Relaxed surfaces of Nb5Te2Tl2 (P4/mmm)

Miller indices refer to the conventional cell with roughly a = 3.4 Å, c = 34.5 Å. A slab's termination, or an adsorbate's site, needn't be the most stable one. Unless it was free, the lattice is the bulk crystal's, which may come from another functional.

A (001) slab (10 Nb, 4 Te and 4 Tl atoms), relaxed in r2SCAN+rVV10 with the first 13 atoms held:
18
Lattice="3.4459 0 0 0 3.4459 0 0 0 46.5461" pbc="T T F"
Nb 1.723 1.723 12.001
Nb 0 0 13.582
Nb 1.723 1.723 15.163
Nb 0 0 16.721
Nb 1.723 1.723 18.273
Te 0 0 19.773
Tl 1.723 1.723 22.614
Tl 0 0 25.017
Te 1.723 1.723 27.852
Nb 0 0 29.366
Nb 1.723 1.723 30.885
Nb 0 0 32.404
Te 1.723 1.723 33.918
Te 0 0 7.399
Nb 1.723 1.723 8.892
Nb 0 0 10.438
Tl 0 0 36.755
Tl 1.723 1.723 39.16

A (110) slab (50 Nb, 20 Te and 20 Tl atoms), relaxed in r2SCAN+rVV10:
90
Lattice="4.8732 0 0 0 34.6072 0 0 0 24.5264" pbc="T T F"
Te 0 5.638 6.668
Te 0 28.969 6.668
Te 2.437 14.599 6.758
Te 2.437 20.009 6.758
Tl 2.437 8.364 7.226
Tl 2.437 26.244 7.226
Tl 0 11.857 7.468
Nb 2.437 17.304 7.515
Tl 0 22.75 7.468
Nb 2.437 4.517 7.634
Nb 0 15.847 7.634
Nb 0 18.761 7.634
Nb 2.437 30.09 7.634
Nb 0 2.987 7.727
Nb 0 31.62 7.727
Nb 0 0 7.842
Nb 2.437 1.562 7.88
Nb 2.437 33.046 7.88
Nb 0 4.923 9.708
Te 2.437 6.407 9.718
Tl 0 9.123 9.716
Nb 2.437 15.667 9.694
Nb 2.437 18.94 9.694
Tl 0 25.485 9.716
Te 2.437 28.2 9.718
Nb 0 29.684 9.708
Tl 2.437 11.3 9.791
Te 0 14.118 9.839
Nb 0 17.304 9.85
Te 0 20.489 9.839
Tl 2.437 23.307 9.791
Nb 2.437 3.281 9.981
Nb 2.437 31.326 9.981
Nb 2.437 0 10.088
Nb 0 1.657 10.065
Nb 0 32.95 10.065
Nb 0 0 12.263
Nb 2.437 1.73 12.263
Nb 0 3.372 12.263
Nb 2.437 5.003 12.263
Te 0 6.388 12.263
Tl 2.437 9.12 12.263
Tl 0 11.375 12.263
Te 2.437 14.341 12.263
Nb 0 15.733 12.263
Nb 2.437 17.304 12.263
Nb 0 18.874 12.263
Te 2.437 20.267 12.263
Tl 0 23.232 12.263
Tl 2.437 25.487 12.263
Te 0 28.219 12.263
Nb 2.437 29.604 12.263
Nb 0 31.236 12.263
Nb 2.437 32.877 12.263
Nb 2.437 0 14.439
Nb 0 1.657 14.461
Nb 2.437 3.281 14.545
Nb 2.437 31.326 14.545
Nb 0 32.95 14.461
Tl 2.437 11.3 14.736
Te 0 14.118 14.687
Nb 0 17.304 14.677
Te 0 20.489 14.687
Tl 2.437 23.307 14.736
Nb 0 4.923 14.819
Te 2.437 6.407 14.808
Tl 0 9.123 14.811
Nb 2.437 15.667 14.832
Nb 2.437 18.94 14.832
Tl 0 25.485 14.811
Te 2.437 28.2 14.808
Nb 0 29.684 14.819
Nb 2.437 1.562 16.646
Nb 2.437 33.046 16.646
Nb 0 0 16.685
Nb 0 2.987 16.8
Nb 0 31.62 16.8
Nb 2.437 4.517 16.892
Nb 0 15.847 16.893
Nb 0 18.761 16.893
Nb 2.437 30.09 16.892
Nb 2.437 17.304 17.012
Tl 0 11.857 17.059
Tl 0 22.75 17.059
Tl 2.437 8.364 17.3
Tl 2.437 26.244 17.3
Te 2.437 14.599 17.769
Te 2.437 20.009 17.769
Te 0 5.638 17.858
Te 0 28.969 17.858

A (113) slab (50 Nb, 20 Te and 20 Tl atoms), relaxed in r2SCAN+rVV10 with the first 35 atoms held:
90
Lattice="4.8732 0 0 2.4366 35.3708 0 0 0 27.4144" pbc="T T F"
Te 4.873 12.452 11.619
Tl 2.437 24.015 11.571
Nb 4.873 1.058 11.702
Nb 2.437 13.933 11.932
Nb 2.437 2.576 12.023
Nb 4.873 15.419 12.246
Te 4.873 26.795 12.158
Te 4.873 4.044 12.333
Nb 2.437 28.262 12.468
Nb 2.437 16.906 12.56
Nb 4.873 29.781 12.789
Tl 2.437 6.823 12.92
Te 4.873 18.387 12.872
Nb 2.437 31.306 13.111
Tl 4.873 9.174 13.417
Nb 4.873 32.853 13.438
Tl 2.437 21.161 13.458
Nb 2.437 34.4 13.764
Te 2.437 11.948 14.003
Tl 4.873 23.512 13.955
Nb 2.437 0.554 14.086
Nb 4.873 13.43 14.316
Nb 4.873 2.073 14.407
Te 2.437 26.292 14.542
Nb 2.437 14.916 14.63
Te 2.437 3.54 14.717
Nb 4.873 16.402 14.944
Nb 4.873 27.759 14.852
Nb 2.437 29.278 15.173
Tl 4.873 6.32 15.304
Te 2.437 17.884 15.256
Nb 4.873 30.803 15.495
Tl 2.437 8.67 15.801
Tl 4.873 20.658 15.842
Nb 2.437 32.349 15.822
Te 4.873 28.471 6.8
Nb 2.437 29.394 7.91
Nb 4.873 30.872 8.303
Tl 2.437 7.352 8.687
Nb 2.437 32.241 8.706
Te 2.437 13.435 8.783
Te 2.437 18.463 8.785
Nb 4.873 33.773 8.949
Tl 4.873 10.369 9.08
Te 2.437 4.135 9.153
Tl 4.873 24.84 9.3
Nb 2.437 35.263 9.292
Tl 2.437 21.501 9.377
Nb 2.437 1.313 9.49
Nb 4.873 14.551 9.747
Te 2.437 27.215 9.651
Nb 4.873 2.833 9.77
Nb 4.873 28.678 9.907
Nb 2.437 16.009 9.994
Nb 4.873 17.374 10.245
Nb 2.437 30.207 10.487
Tl 4.873 7.135 10.786
Nb 4.873 31.741 10.887
Tl 2.437 9.655 11.23
Nb 2.437 33.301 11.206
Tl 4.873 21.421 11.398
Nb 4.873 34.855 11.514
Nb 4.873 33.926 16.027
Tl 2.437 23.148 16.056
Nb 4.873 0.103 16.403
Te 4.873 11.299 16.362
Nb 2.437 12.791 16.774
Nb 2.437 1.646 16.947
Nb 4.873 14.38 17.002
Nb 2.437 27.45 17.11
Te 4.873 3.109 17.21
Nb 4.873 28.943 17.427
Nb 2.437 15.939 17.457
Tl 2.437 5.431 17.746
Te 4.873 17.433 17.673
Nb 2.437 30.363 17.654
Te 4.873 26.13 17.76
Nb 4.873 31.895 18.002
Tl 2.437 19.753 18.244
Tl 4.873 22.934 18.215
Nb 2.437 33.451 18.239
Tl 4.873 8.59 18.294
Nb 4.873 34.824 18.586
Nb 4.873 12.491 18.887
Nb 4.873 0.937 18.963
Nb 2.437 13.869 19.272
Te 2.437 11.061 19.497
Nb 4.873 15.304 19.488
Te 2.437 1.881 20.052
Te 2.437 16.409 20.512

A (112) slab (50 Nb, 20 Te and 20 Tl atoms), relaxed in r2SCAN+rVV10 with the first 30 atoms held:
90
Lattice="4.8732 0 0 0 34.9486 0 0 0 26.7378" pbc="T T F"
Nb 2.437 2.09 11.394
Te 2.437 19.459 11.379
Nb 0 3.627 11.61
Te 2.437 5.112 11.819
Tl 0 22.266 11.774
Tl 2.437 24.645 12.109
Tl 0 7.925 12.216
Te 0 27.458 12.506
Tl 2.437 10.304 12.551
Nb 2.437 28.944 12.715
Te 0 13.112 12.946
Nb 0 30.481 12.931
Nb 2.437 32.024 13.148
Nb 2.437 14.611 13.157
Nb 0 16.115 13.369
Nb 0 33.59 13.369
Nb 2.437 0.206 13.589
Nb 2.437 17.62 13.581
Nb 0 1.75 13.807
Te 0 19.119 13.792
Nb 2.437 3.287 14.023
Te 0 4.772 14.232
Tl 2.437 21.927 14.187
Tl 0 24.305 14.522
Tl 2.437 7.585 14.628
Te 2.437 27.119 14.918
Tl 0 9.964 14.963
Nb 0 28.604 15.127
Nb 2.437 30.141 15.344
Te 2.437 12.772 15.359
Te 0 28.751 7.057
Te 0 14.134 7.556
Tl 0 8.156 7.894
Tl 2.437 11.181 8.057
Nb 2.437 29.756 8.095
Te 0 19.521 8.26
Nb 0 31.259 8.38
Nb 2.437 15.285 8.539
Te 0 4.987 8.631
Nb 0 16.729 8.652
Nb 2.437 32.653 8.684
Nb 0 34.204 8.821
Nb 2.437 18.142 8.92
Nb 2.437 0.766 9.066
Nb 0 2.199 9.17
Nb 2.437 3.734 9.342
Tl 2.437 22.089 9.386
Tl 0 25.356 9.644
Tl 2.437 8.078 10.043
Te 2.437 27.704 9.984
Nb 0 29.177 10.139
Tl 0 10.592 10.297
Te 2.437 13.325 10.53
Nb 0 14.831 10.619
Nb 2.437 30.75 10.605
Nb 0 32.309 10.888
Nb 2.437 16.421 10.953
Nb 0 18.013 11.077
Nb 2.437 33.885 11.101
Nb 0 0.506 11.308
Nb 0 31.725 15.429
Nb 2.437 33.295 15.636
Nb 0 14.218 15.66
Nb 2.437 15.81 15.785
Nb 0 34.87 15.849
Nb 2.437 1.481 16.133
Nb 0 17.399 16.119
Te 2.437 18.906 16.208
Tl 0 21.638 16.441
Nb 0 3.054 16.598
Tl 2.437 24.153 16.695
Te 2.437 4.527 16.754
Tl 0 6.875 17.094
Tl 2.437 10.142 17.352
Nb 2.437 28.496 17.396
Nb 0 30.032 17.568
Nb 2.437 31.464 17.672
Nb 2.437 14.089 17.818
Nb 0 32.975 17.917
Nb 0 15.502 18.086
Te 0 27.243 18.107
Nb 2.437 34.526 18.054
Nb 2.437 16.946 18.199
Nb 0 0.971 18.357
Te 0 12.709 18.478
Nb 2.437 2.475 18.643
Tl 2.437 21.05 18.681
Tl 0 24.074 18.844
Te 0 18.096 19.182
Te 0 3.48 19.68

A (113) slab (50 Nb, 20 Te and 20 Tl atoms), relaxed in r2SCAN+rVV10 with the first 36 atoms held:
90
Lattice="4.8732 0 0 2.4366 35.3708 0 0 0 27.9587" pbc="T T F"
Te 4.873 12.452 11.619
Nb 4.873 1.058 11.702
Nb 2.437 13.933 11.932
Nb 2.437 2.576 12.023
Nb 4.873 15.419 12.246
Te 4.873 26.795 12.158
Te 4.873 4.044 12.333
Nb 2.437 28.262 12.468
Nb 2.437 16.906 12.56
Nb 4.873 29.781 12.789
Tl 2.437 6.823 12.92
Te 4.873 18.387 12.872
Nb 2.437 31.306 13.111
Tl 4.873 9.174 13.417
Nb 4.873 32.853 13.438
Tl 2.437 21.161 13.458
Nb 2.437 34.4 13.764
Te 2.437 11.948 14.003
Tl 4.873 23.512 13.955
Nb 2.437 0.554 14.086
Nb 4.873 13.43 14.316
Nb 4.873 2.073 14.407
Te 2.437 26.292 14.542
Nb 2.437 14.916 14.63
Te 2.437 3.54 14.717
Nb 4.873 16.402 14.944
Nb 4.873 27.759 14.852
Nb 2.437 29.278 15.173
Tl 4.873 6.32 15.304
Te 2.437 17.884 15.256
Nb 4.873 30.803 15.495
Tl 2.437 8.67 15.801
Tl 4.873 20.658 15.842
Nb 2.437 32.349 15.822
Nb 4.873 33.896 16.148
Tl 2.437 23.008 16.339
Te 4.873 28.509 6.803
Nb 2.437 29.421 7.916
Nb 4.873 30.9 8.317
Nb 2.437 32.264 8.713
Te 2.437 13.434 8.82
Te 2.437 18.504 8.838
Te 2.437 4.154 9.036
Nb 4.873 33.807 8.951
Nb 2.437 35.29 9.299
Tl 2.437 21.582 9.429
Nb 2.437 1.358 9.502
Tl 4.873 24.717 9.51
Te 2.437 27.226 9.645
Nb 4.873 14.56 9.746
Nb 4.873 2.876 9.751
Nb 4.873 28.682 9.917
Nb 2.437 16.022 9.994
Nb 4.873 17.387 10.247
Tl 4.873 6.535 10.339
Nb 2.437 30.217 10.491
Nb 4.873 31.755 10.892
Tl 2.437 10.013 11.125
Nb 2.437 33.312 11.214
Tl 4.873 21.396 11.397
Nb 4.873 34.871 11.517
Tl 2.437 24.076 11.799
Nb 4.873 0.091 16.436
Te 4.873 11.291 16.387
Nb 2.437 12.797 16.767
Nb 2.437 1.617 16.972
Nb 4.873 14.395 17.001
Nb 2.437 27.452 17.114
Te 4.873 3.091 17.169
Nb 4.873 28.941 17.435
Nb 2.437 15.964 17.451
Tl 2.437 5.847 17.567
Te 4.873 17.461 17.664
Te 4.873 26.107 17.726
Nb 2.437 30.362 17.663
Tl 4.873 8.105 18.066
Nb 4.873 31.883 18.054
Tl 2.437 19.721 18.345
Nb 2.437 33.453 18.276
Tl 4.873 22.881 18.464
Nb 4.873 34.845 18.659
Nb 4.873 12.532 18.885
Nb 4.873 0.967 18.991
Nb 2.437 13.912 19.278
Te 2.437 11.109 19.477
Nb 4.873 15.338 19.479
Tl 4.873 4.785 19.877
Te 2.437 1.916 20.124
Tl 2.437 7.938 20.251
Te 2.437 16.455 20.506

A (112) slab (50 Nb, 20 Te and 20 Tl atoms), relaxed in r2SCAN+rVV10 with the first 30 atoms held:
90
Lattice="4.8732 0 0 0 34.9486 0 0 0 26.554" pbc="T T F"
Nb 0 3.627 11.32
Te 2.437 5.112 11.529
Tl 0 22.266 11.484
Tl 2.437 24.645 11.819
Tl 0 7.925 11.926
Te 0 27.458 12.216
Tl 2.437 10.304 12.261
Nb 2.437 28.944 12.425
Nb 0 30.481 12.641
Te 0 13.112 12.656
Nb 2.437 14.611 12.867
Nb 2.437 32.024 12.858
Nb 0 16.115 13.079
Nb 0 33.59 13.079
Nb 2.437 0.206 13.299
Nb 2.437 17.62 13.291
Nb 0 1.75 13.517
Te 0 19.119 13.502
Nb 2.437 3.287 13.733
Te 0 4.772 13.942
Tl 2.437 21.927 13.897
Tl 0 24.305 14.232
Tl 2.437 7.585 14.338
Te 2.437 27.119 14.628
Tl 0 9.964 14.673
Nb 0 28.604 14.838
Te 2.437 12.772 15.069
Nb 2.437 30.141 15.054
Nb 0 14.271 15.28
Nb 0 31.684 15.271
Te 0 28.73 6.757
Te 0 14.19 7.259
Tl 2.437 11.327 7.806
Nb 2.437 29.728 7.803
Te 0 19.572 7.987
Nb 0 31.234 8.088
Nb 2.437 15.331 8.267
Te 0 4.959 8.418
Nb 0 16.779 8.371
Nb 2.437 32.629 8.399
Nb 0 34.175 8.548
Nb 2.437 18.195 8.66
Nb 2.437 0.73 8.834
Nb 0 2.162 8.936
Tl 2.437 22.163 9.036
Nb 2.437 3.686 9.103
Tl 0 25.313 9.342
Tl 2.437 7.816 9.526
Te 2.437 27.677 9.695
Nb 0 29.153 9.833
Tl 0 10.454 9.959
Te 2.437 13.35 10.25
Nb 0 14.862 10.325
Nb 2.437 30.73 10.314
Nb 0 32.282 10.603
Nb 2.437 16.456 10.671
Nb 0 18.059 10.783
Nb 2.437 33.857 10.834
Nb 0 0.487 11.045
Te 2.437 19.571 11.093
Nb 2.437 2.056 11.209
Nb 2.437 33.276 15.369
Nb 2.437 15.827 15.483
Nb 0 34.857 15.58
Nb 2.437 1.472 15.846
Nb 0 17.421 15.827
Te 2.437 18.924 15.92
Tl 0 21.635 16.155
Nb 0 3.033 16.329
Te 2.437 4.531 16.412
Tl 2.437 24.141 16.408
Tl 0 7.318 16.794
Tl 2.437 9.761 17.075
Nb 2.437 28.464 17.112
Nb 0 29.982 17.32
Nb 2.437 31.431 17.415
Nb 2.437 14.104 17.511
Nb 0 32.967 17.695
Nb 0 15.522 17.769
Te 0 27.197 17.843
Nb 2.437 34.52 17.772
Nb 2.437 16.962 17.908
Nb 0 0.969 18.075
Te 0 12.723 18.098
Nb 2.437 2.484 18.341
Tl 2.437 21.064 18.402
Tl 0 24.033 18.57
Te 0 18.092 18.913
Tl 2.437 6.124 19.118
Te 0 3.459 19.459

A (111) slab (50 Nb, 20 Te and 20 Tl atoms), relaxed in r2SCAN+rVV10 with the first 32 atoms held:
90
Lattice="4.8732 0 0 2.4366 34.6929 0 0 0 26.7338" pbc="T T F"
Tl 2.437 8.668 11.258
Tl 4.873 11.064 11.427
Te 2.437 13.893 11.626
Nb 4.873 15.403 11.732
Nb 2.437 16.919 11.839
Nb 4.873 18.434 11.946
Te 2.437 19.944 12.052
Tl 4.873 22.773 12.251
Tl 2.437 25.169 12.42
Te 4.873 28.003 12.619
Nb 2.437 29.499 12.725
Nb 4.873 31.048 12.834
Nb 2.437 32.602 12.943
Nb 4.873 34.179 13.054
Nb 4.873 1.064 13.165
Nb 2.437 2.618 13.275
Nb 4.873 4.167 13.384
Te 2.437 5.663 13.489
Tl 4.873 8.497 13.689
Tl 2.437 10.893 13.857
Te 4.873 13.722 14.057
Nb 2.437 15.232 14.163
Nb 4.873 16.747 14.27
Nb 2.437 18.263 14.376
Te 4.873 19.773 14.483
Tl 2.437 22.602 14.682
Tl 4.873 24.998 14.85
Te 2.437 27.832 15.05
Nb 4.873 29.328 15.155
Nb 2.437 30.877 15.264
Nb 4.873 32.431 15.374
Nb 2.437 34.008 15.485
Te 4.873 28.942 7.063
Tl 2.437 26.045 7.693
Te 2.437 5.54 7.823
Tl 4.873 22.804 7.849
Te 4.873 14.587 8.053
Nb 2.437 30.003 8.082
Nb 4.873 31.534 8.257
Nb 2.437 32.957 8.488
Nb 4.873 34.52 8.523
Nb 4.873 1.373 8.696
Nb 2.437 2.813 8.662
Nb 4.873 4.349 8.707
Tl 4.873 8.154 8.733
Tl 2.437 12.033 9.035
Te 4.873 19.763 9.035
Nb 2.437 15.569 9.392
Nb 4.873 16.96 9.499
Nb 2.437 18.422 9.672
Tl 2.437 22.971 10.003
Tl 4.873 25.337 10.097
Te 2.437 28.091 10.127
Nb 4.873 29.571 10.13
Nb 2.437 31.171 10.504
Nb 4.873 32.739 10.684
Nb 2.437 4.467 10.802
Nb 2.437 34.345 10.808
Nb 2.437 1.26 10.894
Nb 4.873 2.842 10.944
Te 4.873 5.95 11.006
Nb 2.437 0.909 15.489
Nb 4.873 2.491 15.638
Nb 2.437 4.08 15.965
Te 4.873 5.58 15.991
Tl 2.437 8.385 16.125
Tl 4.873 10.588 16.235
Te 2.437 13.436 16.473
Nb 4.873 14.953 16.683
Nb 2.437 16.559 16.691
Nb 4.873 18.182 16.921
Te 2.437 19.68 16.936
Tl 4.873 22.125 17.109
Tl 2.437 25.606 17.35
Nb 2.437 29.321 17.452
Nb 4.873 30.85 17.53
Nb 2.437 32.29 17.57
Nb 4.873 0.751 17.735
Nb 4.873 33.87 17.708
Nb 2.437 2.163 17.893
Nb 4.873 3.689 18.056
Te 4.873 28.129 18.313
Tl 4.873 7.543 18.506
Tl 2.437 10.971 18.608
Nb 2.437 14.948 18.818
Nb 4.873 16.376 19.002
Nb 2.437 17.825 19.026
Te 2.437 4.759 19.06
Te 4.873 13.631 19.605
Te 4.873 19.053 19.886

A (102) slab (40 Nb, 16 Te and 16 Tl atoms), relaxed in r2SCAN+rVV10 with the first 28 atoms held:
72
Lattice="3.4459 0 0 0 35.2868 0 0 0 28.7339" pbc="T T F"
Tl 1.723 24.073 11.904
Nb 0 33.268 11.979
Tl 1.723 7.176 12.053
Nb 0 17.114 12.275
Nb 0 1.06 12.592
Nb 1.723 28.33 12.752
Te 1.723 12.313 13.076
Tl 0 21.38 13.125
Te 0 4.053 13.188
Nb 1.723 31.381 13.36
Nb 1.723 15.288 13.669
Nb 1.723 34.482 13.977
Te 0 26.522 14.149
Tl 0 9.196 14.212
Te 1.723 18.263 14.261
Nb 1.723 2.246 14.585
Nb 0 29.516 14.745
Nb 0 13.462 15.062
Tl 1.723 23.399 15.284
Tl 1.723 6.503 15.433
Nb 0 32.595 15.358
Nb 0 16.441 15.655
Nb 0 0.387 15.971
Nb 1.723 27.657 16.132
Te 1.723 11.64 16.456
Tl 0 20.707 16.504
Te 0 3.38 16.568
Nb 1.723 30.708 16.739
Te 0 28.445 7.036
Nb 0 15.077 8.375
Nb 0 30.991 8.377
Tl 1.723 25.233 8.462
Nb 0 33.885 8.836
Tl 1.723 7.279 8.942
Nb 0 17.466 8.883
Te 0 4.308 9.208
Nb 1.723 28.958 9.197
Nb 0 1.467 9.516
Te 1.723 13.06 9.496
Tl 0 22.195 9.767
Nb 1.723 32.025 10.16
Nb 1.723 15.909 10.332
Te 1.723 18.873 10.696
Te 0 27.223 10.704
Tl 0 10.018 10.835
Nb 1.723 35.101 10.755
Nb 1.723 3.038 11.058
Nb 0 30.139 11.402
Nb 0 14 11.615
Nb 1.723 14.599 17.079
Nb 1.723 33.817 17.224
Tl 0 8.516 17.415
Te 1.723 17.569 17.65
Te 0 26.032 17.905
Nb 1.723 1.697 18.032
Nb 0 28.985 18.051
Nb 0 12.64 18.517
Tl 1.723 22.674 18.591
Nb 0 31.962 18.65
Tl 1.723 5.513 18.778
Nb 0 15.849 19.155
Nb 0 34.937 19.154
Nb 1.723 27.629 19.584
Tl 0 19.72 19.866
Nb 1.723 30.154 20.006
Nb 1.723 13.983 20.176
Te 0 2.402 20.264
Te 1.723 11.187 20.261
Tl 0 7.991 20.515
Nb 1.723 33.105 20.552
Nb 1.723 0.249 21.123
Te 1.723 16.54 21.305

A (103) slab (40 Nb, 16 Te and 16 Tl atoms), relaxed in r2SCAN+rVV10 with the first 31 atoms held:
72
Lattice="3.4459 0 0 0 36.1182 0 0 0 29.451" pbc="T T F"
Nb 1.723 1.044 12.156
Tl 0 7.998 12.435
Nb 1.723 14.114 12.464
Tl 0 20.23 12.493
Nb 0 32.173 12.464
Nb 1.723 27.184 12.772
Te 1.723 17.02 13.332
Tl 1.723 5.203 13.398
Nb 0 35.181 13.362
Nb 0 12.165 13.68
Nb 1.723 30.165 13.662
Te 0 25.254 13.993
Te 0 1.988 14.236
Nb 0 15.076 14.549
Nb 1.723 33.195 14.567
Tl 1.723 22.039 14.831
Te 1.723 10.221 14.897
Nb 0 28.179 14.867
Nb 1.723 0.057 15.458
Tl 0 7.011 15.737
Nb 1.723 13.128 15.766
Tl 0 19.244 15.794
Nb 0 31.187 15.766
Nb 1.723 26.198 16.074
Te 1.723 16.034 16.634
Tl 1.723 4.217 16.7
Nb 0 34.195 16.664
Nb 0 11.179 16.982
Nb 1.723 29.179 16.964
Te 0 24.268 17.295
Te 0 1.001 17.538
Te 0 27.78 7.101
Te 1.723 12.6 8.06
Tl 1.723 24.738 8.096
Nb 0 30.232 8.64
Tl 0 9.191 9.252
Tl 0 21.471 9.329
Nb 1.723 28.136 9.303
Nb 0 33.033 9.346
Nb 1.723 15.041 9.429
Te 1.723 17.837 9.62
Tl 1.723 5.938 10.236
Nb 0 13.083 10.265
Nb 0 35.797 10.328
Te 0 2.533 10.456
Nb 1.723 31.088 10.523
Te 0 26.264 10.626
Nb 0 16.212 11.202
Nb 1.723 34.071 11.401
Te 1.723 11.224 11.589
Nb 0 29.109 11.594
Tl 1.723 23.063 11.693
Nb 1.723 32.202 17.729
Nb 0 14.222 17.934
Tl 1.723 21.037 18.084
Nb 0 27.242 18.071
Te 1.723 9.277 18.387
Nb 1.723 35.273 18.828
Tl 0 5.913 19.007
Nb 1.723 12.195 19.029
Tl 0 18.042 18.984
Nb 0 30.173 18.983
Nb 1.723 25.629 19.311
Nb 0 33.102 19.742
Tl 1.723 2.789 19.91
Te 1.723 14.948 20.133
Nb 1.723 28.126 20.098
Nb 0 10.508 20.322
Nb 1.723 31.112 20.939
Nb 0 12.836 21.059
Te 0 35.722 21.123
Nb 1.723 33.486 21.751

A (103) slab (60 Nb, 24 Te and 24 Tl atoms), relaxed in r2SCAN+rVV10 with the first 31 atoms held:
108
Lattice="3.4459 0 0 0 36.1182 0 0 0 36.0544" pbc="T T F"
Nb 1.723 0.057 15.458
Tl 0 7.011 15.737
Nb 1.723 13.128 15.766
Tl 0 19.244 15.794
Nb 0 31.187 15.766
Nb 1.723 26.198 16.074
Te 1.723 16.034 16.634
Tl 1.723 4.217 16.7
Nb 0 34.195 16.664
Nb 0 11.179 16.982
Nb 1.723 29.179 16.964
Te 0 24.268 17.295
Te 0 1.001 17.538
Nb 0 14.09 17.851
Nb 1.723 32.209 17.869
Tl 1.723 21.053 18.133
Te 1.723 9.235 18.199
Nb 0 27.192 18.169
Nb 1.723 35.189 18.759
Tl 0 6.025 19.038
Nb 1.723 12.142 19.067
Tl 0 18.258 19.096
Nb 0 30.201 19.067
Nb 1.723 25.212 19.375
Te 1.723 15.048 19.935
Tl 1.723 3.23 20.002
Nb 0 33.209 19.966
Nb 0 10.193 20.283
Nb 1.723 28.193 20.266
Te 0 23.282 20.597
Te 0 0.015 20.839
Te 0 27.912 7.059
Tl 1.723 24.887 7.761
Te 1.723 12.734 8.03
Nb 0 30.227 8.764
Tl 0 22.027 9.163
Nb 1.723 28.09 9.281
Nb 1.723 15.157 9.41
Tl 0 8.874 9.504
Nb 0 32.984 9.521
Te 1.723 17.948 9.572
Te 0 2.392 10.217
Nb 0 13.189 10.239
Tl 1.723 5.618 10.325
Nb 0 35.634 10.349
Te 0 26.116 10.489
Nb 1.723 30.979 10.678
Nb 0 16.345 11.174
Te 1.723 11.28 11.519
Nb 0 28.939 11.613
Nb 1.723 33.934 11.562
Tl 1.723 23.088 11.74
Nb 1.723 1.013 11.981
Tl 0 20.114 12.134
Nb 1.723 14.206 12.418
Tl 0 7.795 12.567
Nb 1.723 26.946 12.627
Nb 0 31.971 12.666
Te 1.723 17.106 13.319
Tl 1.723 5.035 13.512
Nb 0 35.123 13.457
Nb 0 12.205 13.602
Nb 1.723 29.968 13.759
Te 0 25.167 13.986
Te 0 1.937 14.089
Nb 0 15.161 14.51
Nb 1.723 33.127 14.696
Tl 1.723 21.849 14.764
Te 1.723 10.271 14.852
Nb 0 28.077 14.858
Nb 1.723 31.316 21.103
Nb 0 13.072 21.188
Nb 0 26.183 21.422
Te 1.723 8.214 21.521
Tl 1.723 20.226 21.458
Nb 1.723 34.285 22.144
Tl 0 17.399 22.23
Nb 0 29.33 22.223
Tl 0 5.11 22.403
Nb 1.723 11.118 22.426
Nb 1.723 24.107 22.675
Tl 1.723 2.339 23.221
Te 1.723 14.038 23.294
Nb 0 32.392 23.259
Nb 1.723 27.325 23.355
Nb 0 9.073 23.589
Nb 1.723 30.397 24.248
Te 0 22.472 24.341
Te 0 35.282 24.254
Nb 0 12.17 24.544
Tl 1.723 19.08 24.619
Nb 0 25.447 24.589
Te 1.723 7.203 25.013
Nb 0 28.383 25.39
Tl 0 16.159 25.474
Nb 1.723 33.454 25.515
Nb 1.723 10.121 25.64
Tl 0 3.833 25.699
Nb 1.723 24.018 26.066
Nb 0 31.271 26.313
Tl 1.723 0.889 26.637
Nb 1.723 26.487 26.613
Te 1.723 12.876 26.757
Nb 0 8.427 26.942
Nb 1.723 29.276 27.443
Nb 0 10.762 27.664
Te 0 33.864 27.794
Nb 1.723 31.615 28.342
